Relaxed crystal structures

Na3Au2 (P42/mnm), relaxed in r2SCAN:
{"group": "P4_2/mnm", "cell": {"a": 7.898, "c": 7.452}, "sites": [["Na", "4d", 0, 0.5, 0.25], ["Na", "4f", 0.1367, 0.1367, 0], ["Na", "4g", 0.3021, 0.6979, 0], ["Au", "8j", 0.3697, 0.3697, 0.1938]]}

K3Au2 (P42/mnm), relaxed in r2SCAN:
{"group": "P4_2/mnm", "cell": {"a": 9.323, "c": 7.909}, "sites": [["K", "4d", 0, 0.5, 0.25], ["K", "4f", 0.1204, 0.1204, 0], ["K", "4g", 0.3377, 0.6623, 0], ["Au", "8j", 0.3409, 0.3409, 0.1855]]}

K2NaAu2 (P42/mnm), relaxed in r2SCAN:
{"group": "P4_2/mnm", "cell": {"a": 8.94, "c": 7.894}, "sites": [["Na", "4d", 0, 0.5, 0.25], ["K", "4f", 0.1248, 0.1248, 0], ["K", "4g", 0.3263, 0.6737, 0], ["Au", "8j", 0.3464, 0.3464, 0.188]]}

KNa2Au2 (P42/mnm), relaxed in r2SCAN:
{"group": "P4_2/mnm", "cell": {"a": 8.398, "c": 7.318}, "sites": [["K", "4d", 0, 0.5, 0.25], ["Na", "4f", 0.133, 0.133, 0], ["Na", "4g", 0.3103, 0.6897, 0], ["Au", "8j", 0.372, 0.372, 0.1958]]}

Tm2Au2In (P42/mnm), relaxed in PBEsol:
{"group": "P4_2/mnm", "cell": {"a": 7.78, "c": 7.197}, "sites": [["In", "4d", 0, 0.5, 0.25], ["Tm", "4f", 0.1592, 0.1592, 0], ["Tm", "4g", 0.3219, 0.6781, 0], ["Au", "8j", 0.3708, 0.3708, 0.2307]]}

Tm2Au2Sn (P42/mnm), relaxed in r2SCAN:
{"group": "P4_2/mnm", "cell": {"a": 7.805, "c": 7.313}, "sites": [["Sn", "4d", 0, 0.5, 0.25], ["Tm", "4f", 0.1554, 0.1554, 0], ["Tm", "4g", 0.316, 0.684, 0], ["Au", "8j", 0.3718, 0.3718, 0.2191]]}

K2NaAu2 (P42/mnm), relaxed in r2SCAN:
{"group": "P4_2/mnm", "cell": {"a": 8.688, "c": 7.894}, "sites": [["K", "4d", 0, 0.5, 0.25], ["K", "4f", 0.136, 0.136, 0], ["Na", "4g", 0.3137, 0.6863, 0], ["Au", "8j", 0.3759, 0.3759, 0.1833]]}

K2NaAu2 (P42/mnm), relaxed in r2SCAN:
{"group": "P4_2/mnm", "cell": {"a": 8.991, "c": 7.609}, "sites": [["K", "4d", 0, 0.5, 0.25], ["Na", "4f", 0.1206, 0.1206, 0], ["K", "4g", 0.3392, 0.6608, 0], ["Au", "8j", 0.3373, 0.3373, 0.1903]]}

Na2CaAu2 (P42/mnm), relaxed in r2SCAN:
{"group": "P4_2/mnm", "cell": {"a": 8.131, "c": 7.448}, "sites": [["Na", "4d", 0, 0.5, 0.25], ["Na", "4f", 0.1387, 0.1387, 0], ["Ca", "4g", 0.3158, 0.6842, 0], ["Au", "8j", 0.3664, 0.3664, 0.2034]]}

NaSrCaAu2 (P42/mnm), relaxed in r2SCAN:
{"group": "P4_2/mnm", "cell": {"a": 8.186, "c": 8.279}, "sites": [["Na", "4d", 0, 0.5, 0.25], ["Sr", "4f", 0.1684, 0.1684, 0], ["Ca", "4g", 0.3348, 0.6652, 0], ["Au", "8j", 0.3729, 0.3729, 0.2484]]}
